Relaxed point defects in ZnGaAlTeSe3 (P1)

Each is one defect in a periodic cell, named by the atoms that it adds and removes. Nearby atoms may have rearranged, and its site needn't be the most stable one. Unless it was free, the lattice is the bulk crystal's, which may come from another functional.

Zn in place of one Te atom (Al7Ga7Se21Te6Zn8, charge +4), loosely relaxed in r2SCAN+rVV10:
49
Lattice="2.8971 8.5209 5.543 8.5625 -2.8792 -5.5422 0.2906 5.5402 -11.0799" pbc="T T T"
Al 8.459 6.005 -13.45
Se 7.365 4.121 -12.584
Se 10.284 7.146 -12.529
Zn 6.019 5.614 -11.089
Ga 8.858 8.562 -11.051
Ga 8.778 2.923 -11.004
Se 4.562 4.131 -9.724
Te 7.453 1.246 -9.562
Se 10.21 9.975 -9.586
Te 7.567 6.922 -9.492
Al 5.944 8.554 -8.326
Al 5.917 2.773 -8.151
Zn 3.397 5.341 -8.038
Se 4.394 1.322 -7.024
Se 7.352 4.315 -7.028
Se 10.181 7.039 -7.019
Se 7.392 9.943 -7.018
Se 4.624 12.675 -7.007
Se 1.576 4.285 -6.928
Se 4.507 7.121 -6.914
Ga 5.792 -0.02 -5.55
Zn 8.752 2.827 -5.605
Zn 8.726 8.425 -5.599
Ga 5.943 11.252 -5.605
Zn 3.038 2.693 -5.524
Ga 6.026 5.628 -5.5
Zn 2.937 8.523 -5.472
Se 7.202 1.466 -4.226
Se 1.445 1.527 -4.108
Se 7.219 7.175 -4.118
Te 4.549 4.157 -4
Te 10.235 4.193 -4.005
Se 1.512 7.203 -4.037
Te 4.661 9.774 -3.959
Al 2.808 0.111 -2.777
Al 3.013 11.363 -2.762
Al 2.954 5.793 -2.739
Al 8.589 5.768 -2.745
Se 4.354 1.45 -1.473
Se 1.533 4.215 -1.536
Se 7.163 4.273 -1.468
Se 4.425 7.203 -1.471
Se 10.109 7.2 -1.5
Ga 3.36 3.267 -0.382
Zn 11.105 5.351 -0.353
Zn 5.758 5.74 -0.039
Ga 3.054 8.602 -0.031
Se 4.186 4.418 1.475
Te 7.348 6.997 1.592

Zn in place of one Te atom (Al7Ga7Se21Te6Zn8, charge -2), relaxed in r2SCAN+rVV10:
49
Lattice="2.8971 8.5209 5.543 8.5625 -2.8792 -5.5422 0.2906 5.5402 -11.0799" pbc="T T T"
Al 8.998 5.442 -13.665
Se 7.338 4.129 -12.427
Se 10.265 7.108 -12.432
Ga 8.797 2.81 -11.06
Zn 5.912 5.564 -11.075
Zn 0.564 5.482 -10.981
Ga 8.911 8.47 -10.99
Se 4.395 4.267 -9.593
Se 10.24 9.898 -9.607
Te 7.444 1.239 -9.482
Zn 1.694 6.91 -9.538
Te 7.497 6.902 -9.467
Al 5.808 2.854 -8.241
Al 5.928 8.573 -8.241
Se 4.667 12.548 -7.119
Se 4.465 1.33 -6.962
Se 7.301 4.249 -6.982
Se 1.637 4.327 -6.994
Se 10.233 7.01 -6.973
Se 4.46 7.064 -7.032
Se 7.461 9.913 -6.95
Zn 8.682 2.674 -5.586
Zn 2.985 2.777 -5.587
Ga 5.899 5.687 -5.598
Ga 6.052 11.343 -5.569
Ga 5.971 -0.003 -5.538
Zn 8.767 8.399 -5.53
Zn 3.048 8.466 -5.54
Se 1.531 1.445 -4.103
Se 7.293 1.359 -4.062
Se 1.595 7.105 -4.078
Se 7.255 7.069 -4.118
Te 4.565 4.141 -3.997
Te 10.227 4.123 -4.009
Te 4.677 9.809 -3.969
Al 2.935 0.061 -2.685
Al 2.936 5.699 -2.659
Al 8.645 5.714 -2.673
Al 3.046 11.415 -2.7
Se 4.418 1.5 -1.515
Se 7.218 4.203 -1.462
Se 4.447 7.152 -1.46
Se 1.604 4.194 -1.423
Se 10.165 7.061 -1.437
Zn 5.817 5.644 -0.035
Ga 3.091 8.539 0.01
Ga 2.912 2.651 0.21
Se 4.349 4.378 1.399
Te 7.406 7.01 1.518

Zn in place of one Te atom (Al7Ga7Se21Te6Zn8, charge -4), relaxed in r2SCAN+rVV10:
49
Lattice="2.8971 8.5209 5.543 8.5625 -2.8792 -5.5422 0.2906 5.5402 -11.0799" pbc="T T T"
Al 8.873 5.549 -13.804
Se 7.32 4.126 -12.472
Se 10.113 7.172 -12.45
Ga 8.796 2.801 -11.11
Zn 5.877 5.525 -11.091
Ga 8.843 8.495 -10.924
Zn 0.835 5.469 -10.629
Te 7.466 1.207 -9.556
Se 4.447 4.131 -9.6
Se 10.272 9.859 -9.546
Te 7.415 6.889 -9.448
Zn 1.927 7.033 -9.281
Al 5.677 8.442 -8.269
Al 5.9 2.796 -8.202
Se 3.833 7.057 -7.592
Se 1.614 4.198 -6.969
Se 7.352 4.187 -7.005
Se 10.201 6.923 -6.957
Se 7.318 9.725 -6.968
Se 4.689 12.579 -7.041
Se 4.454 1.342 -6.937
Se 7.492 -1.435 -6.721
Ga 5.999 6.234 -5.867
Zn 2.966 8.438 -5.773
Zn 8.668 2.727 -5.588
Ga 6.066 11.264 -5.58
Ga 5.98 0.033 -5.527
Zn 3.091 2.838 -5.475
Zn 8.73 8.316 -5.482
Se 1.584 7.139 -4.175
Se 1.573 1.429 -4.08
Se 7.158 1.513 -4.052
Te 4.657 4.366 -4.115
Te 4.604 9.71 -4.082
Te 10.282 4.123 -3.954
Se 7.486 7.146 -3.788
Al 2.965 5.74 -2.758
Al 2.953 0.051 -2.655
Al 3.029 11.3 -2.684
Al 8.875 5.804 -2.503
Se 4.394 1.515 -1.486
Se 1.586 4.294 -1.491
Se 4.44 7.202 -1.486
Se 7.298 4.298 -1.432
Zn 5.814 5.698 -0.088
Ga 3.108 8.526 0.041
Ga 2.785 2.763 0.156
Se 4.36 4.416 1.311
Te 7.405 7.009 1.52

Zn in place of one Te atom (Al7Ga7Se21Te6Zn8, charge +1, atomic moments summing to 0.5 μB), relaxed in r2SCAN+rVV10:
49
Lattice="2.8971 8.5209 5.543 8.5625 -2.8792 -5.5422 0.2906 5.5402 -11.0799" pbc="T T T"
Al 8.985 5.449 -13.692
Se 7.4 4.086 -12.511
Se 10.316 7.064 -12.472
Zn 5.986 5.57 -11.134
Ga 8.868 8.457 -11.087
Ga 8.821 2.804 -11.048
Se 4.448 4.323 -9.632
Se 10.21 9.93 -9.629
Te 7.43 1.257 -9.508
Te 7.524 6.925 -9.488
Zn 2.517 6.902 -8.822
Al 5.83 2.88 -8.241
Al 5.957 8.605 -8.242
Se 1.668 4.411 -7.061
Se 4.446 1.352 -7.001
Se 7.329 4.271 -6.993
Se 4.451 7.117 -7.019
Se 10.228 7.054 -7.016
Se 7.453 9.975 -6.961
Se 4.696 12.718 -7.002
Zn 8.677 2.708 -5.574
Zn 2.987 2.799 -5.631
Ga 5.908 5.624 -5.581
Zn 8.763 8.416 -5.565
Ga 5.875 0.029 -5.528
Ga 6.061 11.357 -5.525
Zn 3.021 8.463 -5.435
Se 1.483 1.519 -4.15
Se 7.194 7.124 -4.166
Se 7.334 1.295 -4.07
Te 4.564 4.095 -4.002
Te 10.214 4.164 -4.013
Se 1.578 7.066 -4.019
Te 4.689 9.827 -3.946
Al 8.565 5.737 -2.759
Al 2.901 0.187 -2.738
Al 3.076 11.439 -2.705
Al 2.942 5.633 -2.623
Se 4.388 1.555 -1.452
Se 7.177 4.239 -1.476
Se 4.417 7.142 -1.467
Se 10.097 7.158 -1.517
Se 1.571 4.106 -1.348
Zn 11.146 5.338 -0.353
Zn 5.767 5.672 -0.028
Ga 3.07 8.571 -0.026
Ga 2.98 2.73 0.195
Se 4.275 4.406 1.468
Te 7.354 7.037 1.554

Zn in place of one Te atom (Al7Ga7Se21Te6Zn8, charge +3, atomic moments summing to 0.3 μB), loosely relaxed in r2SCAN+rVV10:
49
Lattice="2.8971 8.5209 5.543 8.5625 -2.8792 -5.5422 0.2906 5.5402 -11.0799" pbc="T T T"
Al 8.933 5.561 -13.758
Se 7.408 4.116 -12.586
Se 10.325 7.093 -12.54
Zn 6.068 5.609 -11.142
Ga 8.875 8.483 -11.121
Ga 8.766 2.901 -11.02
Se 4.499 4.246 -9.699
Se 10.176 9.936 -9.611
Te 7.404 1.287 -9.535
Te 7.559 6.925 -9.501
Zn 3.089 5.672 -8.27
Al 5.951 8.559 -8.305
Al 5.85 2.844 -8.161
Se 4.412 1.331 -6.998
Se 7.34 4.308 -7.006
Se 10.173 7.051 -7.008
Se 7.389 9.966 -7
Se 4.617 12.701 -6.992
Se 1.586 4.298 -6.941
Se 4.508 7.116 -6.927
Zn 8.674 2.788 -5.556
Zn 8.715 8.437 -5.583
Ga 5.961 11.301 -5.574
Ga 5.856 0.026 -5.524
Zn 3.031 2.712 -5.534
Ga 5.992 5.629 -5.508
Zn 2.974 8.523 -5.469
Se 7.273 1.384 -4.103
Se 1.43 1.534 -4.117
Se 7.208 7.168 -4.116
Te 4.548 4.145 -3.989
Te 10.217 4.182 -4
Se 1.54 7.164 -4.049
Te 4.671 9.8 -3.936
Al 2.803 0.14 -2.757
Al 2.945 5.76 -2.707
Al 8.585 5.768 -2.733
Al 3.005 11.385 -2.748
Se 1.504 4.208 -1.492
Se 7.167 4.271 -1.47
Se 4.412 7.193 -1.461
Se 10.113 7.199 -1.496
Se 4.335 1.482 -1.444
Ga 3.25 3.196 -0.261
Zn 11.12 5.386 -0.3
Zn 5.78 5.737 -0.037
Ga 3.035 8.594 -0.024
Se 4.215 4.433 1.483
Te 7.347 7.04 1.588

Zn in place of one Te atom (Al7Ga7Se21Te6Zn8, charge -3, atomic moments summing to 0.5 μB), relaxed in r2SCAN+rVV10:
49
Lattice="2.8971 8.5209 5.543 8.5625 -2.8792 -5.5422 0.2906 5.5402 -11.0799" pbc="T T T"
Al 8.825 5.437 -13.778
Se 7.319 4.053 -12.46
Se 10.105 7.087 -12.477
Ga 8.825 2.766 -11.081
Zn 5.919 5.528 -11.088
Ga 8.841 8.474 -10.984
Zn 0.565 5.682 -10.644
Se 4.473 4.16 -9.596
Se 10.252 9.843 -9.559
Te 7.466 1.197 -9.542
Te 7.439 6.902 -9.441
Zn 2.035 7.075 -9.314
Al 5.685 8.467 -8.273
Al 5.919 2.809 -8.189
Se 3.844 7.091 -7.553
Se 4.448 1.346 -6.959
Se 1.621 4.223 -7.007
Se 7.383 4.173 -6.974
Se 7.289 9.773 -6.97
Se 10.191 6.943 -6.948
Se 4.678 12.749 -6.89
Se 7.426 -1.413 -6.772
Ga 5.986 6.167 -5.845
Zn 2.965 8.426 -5.701
Zn 8.722 2.704 -5.586
Ga 5.927 0.037 -5.523
Zn 3.081 2.842 -5.51
Zn 8.714 8.356 -5.493
Ga 6.052 11.297 -5.547
Se 7.223 1.434 -4.066
Se 1.567 1.452 -4.094
Te 4.665 4.316 -4.111
Se 1.579 7.112 -4.133
Te 4.615 9.713 -4.061
Te 10.307 4.106 -3.945
Se 7.456 7.146 -3.83
Al 2.953 0.089 -2.661
Al 2.985 5.704 -2.749
Al 3.029 11.297 -2.68
Al 8.831 5.772 -2.56
Se 4.476 1.518 -1.528
Se 1.618 4.238 -1.48
Se 4.434 7.197 -1.49
Se 7.273 4.29 -1.449
Zn 5.808 5.704 -0.088
Ga 3.104 8.53 0.037
Ga 2.919 2.729 0.076
Se 4.339 4.429 1.313
Te 7.394 6.993 1.542

Zn in place of one Ga atom (Al7Ga6Se21Te7Zn8, charge -1), relaxed in r2SCAN+rVV10:
49
Lattice="2.8971 8.5209 5.543 8.5625 -2.8792 -5.5422 0.2906 5.5402 -11.0799" pbc="T T T"
Al 8.835 5.589 -13.785
Se 7.407 4.117 -12.513
Se 10.292 7.054 -12.532
Ga 8.843 2.799 -11.078
Zn 0.313 5.563 -11.051
Zn 5.953 5.562 -11.117
Ga 8.932 8.438 -11.068
Se 4.482 4.239 -9.619
Se 10.256 9.865 -9.62
Te 7.453 1.253 -9.509
Te 1.871 6.914 -9.507
Te 7.544 6.906 -9.504
Al 5.846 2.852 -8.221
Al 5.938 8.541 -8.245
Se 4.431 1.352 -6.977
Se 1.655 4.262 -6.969
Se 7.319 4.281 -6.971
Se 4.54 7.02 -6.986
Se 10.214 6.991 -6.972
Se 7.44 9.925 -6.964
Se 4.631 12.653 -6.969
Zn 8.683 2.745 -5.572
Zn 3.076 8.433 -5.576
Ga 5.871 0.034 -5.523
Zn 2.986 2.76 -5.534
Ga 5.944 5.681 -5.53
Zn 8.766 8.418 -5.546
Ga 6.061 11.333 -5.53
Se 1.508 1.452 -4.066
Se 7.174 1.473 -4.082
Se 1.596 7.128 -4.105
Se 7.276 7.106 -4.081
Te 4.563 4.146 -3.959
Te 10.245 4.134 -3.969
Te 4.67 9.778 -3.979
Al 2.924 5.729 -2.663
Al 8.642 5.722 -2.67
Al 3.065 11.368 -2.676
Al 2.903 0.083 -2.649
Se 4.367 1.502 -1.456
Se 1.534 4.254 -1.451
Se 7.219 4.225 -1.44
Se 4.443 7.144 -1.429
Se 10.127 7.148 -1.433
Zn 2.986 2.92 0.001
Zn 5.763 5.624 0.027
Ga 3.089 8.549 0.025
Se 4.288 4.368 1.48
Te 7.374 7.009 1.561

Zn in place of one Al atom (Al6Ga7Se21Te7Zn8, charge -1), relaxed in r2SCAN+rVV10:
49
Lattice="2.8971 8.5209 5.543 8.5625 -2.8792 -5.5422 0.2906 5.5402 -11.0799" pbc="T T T"
Al 8.853 5.611 -13.754
Se 7.414 4.115 -12.536
Se 10.333 7.037 -12.514
Ga 8.839 2.804 -11.072
Zn 5.993 5.554 -11.079
Ga 8.93 8.414 -11.063
Se 4.488 4.25 -9.605
Se 10.258 9.879 -9.632
Te 7.457 1.268 -9.499
Te 1.886 6.914 -9.532
Te 7.558 6.9 -9.52
Al 5.861 2.875 -8.209
Zn 5.944 8.497 -8.221
Se 4.436 1.363 -6.983
Se 1.65 4.277 -6.975
Se 4.5 6.96 -6.971
Se 10.199 7.019 -6.964
Se 7.463 9.96 -6.971
Se 4.642 12.637 -6.968
Se 7.327 4.293 -6.942
Zn 3.116 8.372 -5.558
Zn 8.733 8.466 -5.551
Ga 5.859 0.028 -5.532
Zn 2.995 2.776 -5.545
Zn 8.676 2.763 -5.549
Ga 5.911 5.706 -5.522
Ga 6.116 11.309 -5.535
Se 1.504 1.455 -4.087
Se 7.185 1.451 -4.081
Se 1.581 7.116 -4.072
Se 7.271 7.117 -4.076
Te 10.252 4.143 -3.967
Te 4.674 9.794 -3.978
Te 4.569 4.126 -3.938
Al 2.867 0.069 -2.672
Al 2.945 5.725 -2.681
Al 8.636 5.733 -2.682
Al 3.06 11.375 -2.684
Se 4.435 7.164 -1.457
Se 4.344 1.502 -1.443
Se 1.532 4.22 -1.449
Se 7.235 4.23 -1.445
Se 10.131 7.157 -1.441
Ga 3.006 2.942 0.012
Zn 5.739 5.621 -0.021
Ga 3.071 8.559 0.002
Se 4.267 4.37 1.431
Te 7.353 7.002 1.55
Zn 2.905 8.518 5.532

Ga in place of one Se atom (Al7Ga8Se20Te7Zn7, charge +1), loosely relaxed in r2SCAN+rVV10:
49
Lattice="2.8971 8.5209 5.543 8.5625 -2.8792 -5.5422 0.2906 5.5402 -11.0799" pbc="T T T"
Zn 8.771 2.69 -16.513
Al 8.814 5.627 -13.727
Se 7.355 4.1 -12.54
Se 10.35 7.052 -12.548
Ga 8.861 2.834 -11.114
Zn 5.922 5.517 -11.071
Ga 8.983 8.411 -11.08
Te 7.388 1.35 -9.561
Te 7.629 6.798 -9.585
Te 1.85 6.907 -9.458
Se 10.169 9.864 -9.523
Se 4.462 4.436 -9.399
Al 6.081 8.488 -8.446
Al 5.789 2.878 -8.16
Ga 7.27 10.5 -7.468
Se 10.278 6.902 -7.084
Se 1.658 4.28 -6.967
Se 7.361 4.25 -6.971
Se 4.689 7.128 -6.996
Se 4.415 1.289 -6.937
Se 4.523 12.698 -6.881
Ga 5.996 5.684 -5.568
Zn 3.199 8.488 -5.576
Ga 5.888 0.01 -5.479
Zn 8.675 2.748 -5.535
Zn 2.984 2.756 -5.543
Ga 6.268 11.594 -5.51
Zn 9.142 8.016 -5.318
Se 1.66 7.132 -4.164
Se 1.429 1.483 -4.12
Se 7.306 7.115 -4.074
Te 4.805 9.891 -4.056
Se 7.146 1.464 -4.048
Te 4.593 4.141 -4.008
Te 10.28 4.114 -3.969
Al 2.949 5.707 -2.73
Al 8.654 5.692 -2.658
Al 3.136 11.37 -2.719
Al 2.696 0.121 -2.614
Se 1.496 4.225 -1.49
Se 4.473 7.127 -1.519
Se 4.291 1.478 -1.448
Se 7.242 4.184 -1.442
Se 10.104 7.142 -1.388
Zn 5.689 5.551 -0.098
Ga 2.884 2.871 -0.034
Ga 3.125 8.478 -0.028
Se 4.23 4.286 1.389
Te 7.156 6.966 1.612

Ga in place of one Se atom (Al7Ga8Se20Te7Zn7, charge +3), loosely relaxed in r2SCAN+rVV10:
49
Lattice="2.8971 8.5209 5.543 8.5625 -2.8792 -5.5422 0.2906 5.5402 -11.0799" pbc="T T T"
Al 8.837 5.6 -13.787
Se 7.426 4.158 -12.512
Se 10.318 6.985 -12.388
Ga 8.853 2.776 -11.092
Zn 5.95 5.522 -11.083
Ga 8.922 8.564 -10.995
Zn 11.703 11.172 -11.003
Te 7.463 1.233 -9.557
Se 4.511 4.272 -9.55
Te 1.978 6.881 -9.463
Te 7.283 7.174 -9.545
Se 10.272 9.892 -9.533
Ga 3.801 10.622 -8.28
Al 5.906 2.83 -8.221
Al 5.762 8.707 -8.028
Se 10.186 6.931 -7.055
Se 4.472 1.302 -7.014
Se 1.68 4.293 -7.007
Se 7.399 4.294 -7.026
Se 7.476 9.982 -6.953
Se 4.527 6.972 -6.922
Se 4.678 12.632 -6.895
Ga 5.911 0.006 -5.578
Zn 8.597 2.717 -5.61
Zn 3.04 2.759 -5.625
Zn 8.811 8.381 -5.595
Ga 6.026 5.633 -5.532
Zn 3.149 8.307 -5.408
Ga 6.183 11.296 -5.412
Se 1.511 1.432 -4.163
Se 7.186 1.443 -4.089
Te 10.369 4.009 -4.092
Se 7.398 7.036 -4.101
Se 1.522 7.119 -4.057
Te 4.611 4.081 -4.009
Te 4.731 9.767 -3.936
Al 2.87 -0.003 -2.845
Al 2.965 5.676 -2.818
Al 8.795 5.682 -2.713
Al 3.104 11.336 -2.647
Se 4.317 1.433 -1.551
Se 1.461 4.245 -1.564
Se 7.301 4.183 -1.575
Se 4.415 7.14 -1.57
Se 10.239 7.123 -1.452
Zn 6.141 5.983 -0.468
Ga 2.579 2.566 -0.411
Ga 3.134 8.572 -0.106
Te 7.42 6.904 1.527

Ga in place of one Se atom (Al7Ga8Se20Te7Zn7, charge +5), relaxed in r2SCAN+rVV10:
49
Lattice="2.8971 8.5209 5.543 8.5625 -2.8792 -5.5422 0.2906 5.5402 -11.0799" pbc="T T T"
Ga 6.451 3.012 -14.085
Al 8.89 5.736 -13.868
Se 10.296 7.073 -12.463
Se 7.514 4.238 -12.368
Ga 8.762 8.374 -11.125
Ga 8.982 2.65 -10.957
Zn 5.839 5.651 -11.029
Se 10.388 9.714 -9.625
Te 7.395 1.266 -9.508
Se 4.507 4.326 -9.499
Te 1.877 6.886 -9.477
Te 7.594 6.832 -9.404
Al 5.51 8.058 -8.573
Al 5.821 2.827 -8.126
Se 4.375 1.282 -6.996
Se 1.738 4.261 -6.953
Se 7.34 4.267 -6.976
Se 10.215 6.823 -6.986
Se 4.543 12.602 -6.98
Se 4.435 6.94 -6.851
Ga 5.967 0.129 -5.629
Zn 3.039 2.705 -5.484
Zn 8.663 2.762 -5.548
Ga 5.963 5.581 -5.5
Zn 3.002 8.416 -5.491
Zn 9.079 7.947 -5.227
Ga 5.684 11.766 -5.091
Se 1.468 1.428 -4.078
Se 7.094 1.521 -4.053
Se 1.529 7.122 -4.027
Se 7.202 7.09 -4.046
Te 4.558 4.103 -3.925
Te 10.226 4.075 -3.92
Te 4.7 9.733 -3.929
Al 2.923 5.693 -2.675
Al 8.585 5.671 -2.681
Al 2.762 0.177 -2.532
Al 3.164 11.24 -2.433
Se 7.138 4.137 -1.497
Se 1.437 4.205 -1.492
Se 4.455 7.107 -1.457
Se 10.089 7.126 -1.471
Se 4.326 1.573 -1.423
Zn 5.588 5.397 -0.155
Zn 0.029 0.133 -0.079
Ga 2.834 2.943 -0.035
Ga 3.11 8.416 0.065
Te 7.102 7.109 1.375
Se 4.156 4.338 1.503

Ga in place of one Se atom (Al7Ga8Se20Te7Zn7, charge -1), relaxed in r2SCAN+rVV10:
49
Lattice="2.8971 8.5209 5.543 8.5625 -2.8792 -5.5422 0.2906 5.5402 -11.0799" pbc="T T T"
Al 8.877 5.626 -13.762
Se 7.428 4.13 -12.559
Se 10.349 7.053 -12.477
Ga 8.841 2.792 -11.113
Zn 5.888 5.491 -11.148
Ga 8.925 8.406 -11.026
Zn 11.49 11.045 -11.026
Se 4.448 4.159 -9.706
Te 7.509 6.802 -9.556
Te 1.838 6.891 -9.562
Te 7.479 1.266 -9.525
Se 10.059 9.84 -9.443
Al 5.882 2.91 -8.277
Al 5.982 8.42 -8.207
Se 1.609 4.329 -7.092
Se 4.463 1.435 -7.026
Se 10.192 6.929 -6.982
Se 4.528 6.951 -6.972
Se 7.39 4.274 -6.939
Se 7.437 9.808 -6.946
Ga 4.524 12.929 -6.874
Zn 3.013 2.893 -5.695
Ga 5.872 11.273 -5.703
Ga 5.867 0.128 -5.55
Zn 8.767 2.802 -5.46
Ga 5.994 5.672 -5.519
Zn 3.126 8.404 -5.514
Zn 8.797 8.367 -5.54
Se 1.547 1.604 -4.252
Se 7.219 1.514 -4.052
Se 1.602 7.081 -4.1
Se 7.314 7.082 -4.053
Te 4.577 4.133 -3.99
Te 10.408 4.188 -3.852
Te 4.672 9.724 -3.906
Al 2.798 0.161 -2.794
Al 2.975 5.72 -2.682
Al 3.029 11.32 -2.695
Al 8.701 5.762 -2.612
Se 4.356 1.54 -1.483
Se 7.268 4.226 -1.435
Se 1.561 4.255 -1.406
Se 4.47 7.102 -1.405
Se 10.129 7.233 -1.387
Ga 2.991 2.88 0.006
Zn 5.835 5.627 0.025
Ga 3.133 8.586 -0.005
Se 4.339 4.302 1.479
Te 7.384 7.104 1.543

Ga in place of one Se atom (Al7Ga8Se20Te7Zn7, charge -3), relaxed in r2SCAN+rVV10:
49
Lattice="2.8971 8.5209 5.543 8.5625 -2.8792 -5.5422 0.2906 5.5402 -11.0799" pbc="T T T"
Al 8.864 5.494 -13.879
Se 7.406 4.102 -12.527
Se 10.208 6.993 -12.506
Zn 5.857 5.529 -11.185
Ga 8.848 2.789 -11.115
Ga 8.857 8.395 -11.043
Te 1.82 6.879 -9.752
Se 4.519 4.235 -9.579
Se 10.144 9.815 -9.57
Te 7.547 1.248 -9.476
Te 7.319 7.001 -9.518
Al 5.926 2.899 -8.257
Al 5.94 8.731 -8.072
Ga 4.582 12.568 -7.153
Se 1.625 4.299 -7.071
Se 4.496 1.406 -7.041
Se 7.368 4.311 -6.955
Se 10.196 6.956 -6.972
Se 4.514 7.081 -6.991
Se 7.596 9.865 -6.814
Zn 2.993 2.811 -5.677
Zn 3.112 13.767 -5.704
Ga 5.918 0.044 -5.612
Zn 8.741 2.723 -5.592
Ga 5.932 5.713 -5.571
Ga 6.022 11.414 -5.62
Zn 8.837 8.347 -5.455
Zn 3.08 8.468 -5.518
Se 1.58 1.488 -4.224
Se 7.215 1.463 -4.129
Se 1.577 7.114 -4.106
Se 7.233 7.103 -4.06
Te 4.536 4.168 -4.029
Te 10.186 4.19 -3.958
Te 4.674 9.742 -3.911
Al 2.897 -0.003 -2.79
Al 2.895 5.707 -2.661
Al 3.034 11.326 -2.715
Al 8.549 5.721 -2.618
Se 4.435 1.401 -1.675
Se 10.112 7.117 -1.499
Se 1.607 4.205 -1.408
Se 7.127 4.207 -1.388
Se 4.424 7.051 -1.36
Ga 3.091 8.555 0.014
Ga 3.503 3.052 0.155
Zn 5.641 5.558 0.21
Te 7.457 7.005 1.426
Se 4.28 4.994 2.239

Ga in place of one Se atom (Al7Ga8Se20Te7Zn7, charge +2, atomic moments summing to 0.5 μB), relaxed in r2SCAN+rVV10:
49
Lattice="2.8971 8.5209 5.543 8.5625 -2.8792 -5.5422 0.2906 5.5402 -11.0799" pbc="T T T"
Zn 8.86 2.691 -16.591
Al 8.827 5.547 -13.827
Se 7.404 4.144 -12.512
Se 10.31 6.963 -12.447
Ga 8.846 2.775 -11.11
Zn 5.929 5.547 -11.115
Ga 8.946 8.541 -11.016
Se 4.497 4.269 -9.566
Se 10.296 9.899 -9.583
Te 7.473 1.231 -9.549
Te 1.956 6.903 -9.516
Te 7.325 7.139 -9.545
Ga 3.802 10.512 -8.427
Al 5.881 2.824 -8.238
Al 5.8 8.685 -8.036
Se 4.449 1.305 -7.019
Se 1.675 4.264 -7.001
Se 7.369 4.274 -7.029
Se 10.205 6.938 -7.039
Se 4.528 6.967 -6.947
Se 7.482 9.979 -6.935
Se 4.665 12.615 -6.944
Zn 8.623 2.651 -5.689
Ga 5.885 0.004 -5.577
Zn 3.02 2.737 -5.596
Zn 8.814 8.376 -5.579
Ga 5.996 5.614 -5.537
Zn 3.127 8.302 -5.447
Ga 6.144 11.314 -5.435
Se 1.491 1.436 -4.134
Se 7.184 1.437 -4.113
Te 10.335 3.995 -4.109
Se 7.376 7.02 -4.112
Se 1.511 7.121 -4.076
Te 4.58 4.089 -3.993
Te 4.715 9.747 -3.962
Al 2.891 5.655 -2.784
Al 2.879 0.077 -2.744
Al 8.761 5.663 -2.714
Al 3.1 11.338 -2.672
Se 1.49 4.147 -1.557
Se 7.277 4.169 -1.557
Se 4.399 7.114 -1.568
Se 4.328 1.484 -1.478
Se 10.192 7.115 -1.466
Zn 6.111 5.958 -0.422
Ga 3.147 8.558 -0.084
Ga 3.012 3.023 -0.007
Te 7.386 6.943 1.552

Ga in place of one Se atom (Al7Ga8Se20Te7Zn7, charge +4, atomic moments summing to 0.6 μB), loosely relaxed in r2SCAN+rVV10:
49
Lattice="2.8971 8.5209 5.543 8.5625 -2.8792 -5.5422 0.2906 5.5402 -11.0799" pbc="T T T"
Al 8.848 5.686 -13.837
Se 10.293 7.07 -12.503
Se 7.46 4.199 -12.418
Ga 8.843 8.413 -11.111
Ga 8.936 2.744 -11.013
Zn 5.912 5.621 -11.048
Se 10.35 9.773 -9.627
Te 7.418 1.291 -9.53
Se 4.531 4.323 -9.509
Te 1.853 6.906 -9.505
Te 7.61 6.876 -9.414
Al 5.542 8.089 -8.587
Al 5.819 2.808 -8.129
Ga 8.882 11.022 -8.01
Se 4.379 1.281 -6.97
Se 1.689 4.269 -6.964
Se 7.341 4.258 -6.984
Se 10.233 6.85 -7.02
Se 4.542 12.619 -6.984
Se 4.456 6.961 -6.87
Zn 8.541 -2.761 -5.588
Ga 5.935 0.075 -5.571
Zn 3.01 2.733 -5.508
Zn 8.671 2.757 -5.544
Ga 5.973 5.594 -5.519
Zn 3.016 8.455 -5.518
Zn 9.096 7.997 -5.277
Ga 5.711 11.77 -5.126
Se 1.459 1.455 -4.082
Se 7.117 1.501 -4.062
Se 7.236 7.1 -4.081
Se 1.56 7.139 -4.048
Te 4.739 9.735 -3.954
Te 4.564 4.111 -3.941
Te 10.238 4.099 -3.937
Al 2.94 5.711 -2.686
Al 8.603 5.689 -2.679
Al 2.78 0.147 -2.592
Al 3.141 11.274 -2.542
Se 1.464 4.218 -1.493
Se 7.167 4.168 -1.472
Se 4.464 7.121 -1.462
Se 10.095 7.148 -1.465
Se 4.335 1.533 -1.433
Ga 2.868 2.926 -0.053
Zn 5.667 5.495 -0.101
Ga 3.115 8.449 0.044
Se 4.178 4.348 1.473
Te 7.187 7.059 1.467

Ga in place of one Se atom (Al7Ga8Se20Te7Zn7, charge -2, atomic moments summing to 0.4 μB), loosely relaxed in r2SCAN+rVV10:
49
Lattice="2.8971 8.5209 5.543 8.5625 -2.8792 -5.5422 0.2906 5.5402 -11.0799" pbc="T T T"
Al 8.876 5.618 -13.767
Se 7.423 4.131 -12.54
Se 10.325 7.05 -12.473
Ga 8.845 2.794 -11.106
Zn 5.873 5.507 -11.142
Zn 11.612 10.975 -11.108
Ga 8.936 8.423 -11.009
Se 4.467 4.177 -9.679
Te 7.489 6.839 -9.551
Te 1.825 6.89 -9.568
Te 7.488 1.269 -9.514
Se 10.11 9.863 -9.464
Al 5.883 2.924 -8.274
Al 5.982 8.469 -8.189
Se 1.618 4.317 -7.071
Se 4.472 1.429 -7.025
Se 7.381 4.302 -6.964
Se 10.205 6.941 -6.964
Se 4.532 6.975 -6.966
Se 7.449 9.823 -6.922
Ga 5.843 11.371 -5.752
Zn 3.012 2.856 -5.674
Ga 5.879 0.104 -5.557
Zn 8.746 2.829 -5.503
Ga 5.993 5.684 -5.523
Zn 3.126 8.424 -5.509
Zn 8.795 8.377 -5.53
Se 1.568 1.57 -4.215
Se 7.231 1.506 -4.076
Se 1.607 7.086 -4.089
Te 4.575 4.146 -3.99
Se 7.305 7.09 -4.043
Te 10.352 4.156 -3.887
Te 4.684 9.747 -3.919
Al 2.767 0.099 -2.692
Al 2.976 5.725 -2.662
Al 3.038 11.321 -2.7
Al 8.695 5.751 -2.615
Se 4.381 1.547 -1.508
Se 7.259 4.241 -1.405
Se 1.578 4.252 -1.394
Se 4.472 7.112 -1.39
Se 10.139 7.205 -1.397
Ga 3.029 2.866 0.022
Ga 3.131 8.583 0.026
Zn 5.825 5.649 0.073
Se 4.307 4.34 1.518
Te 7.391 7.119 1.553
Ga 4.094 7.157 3.96
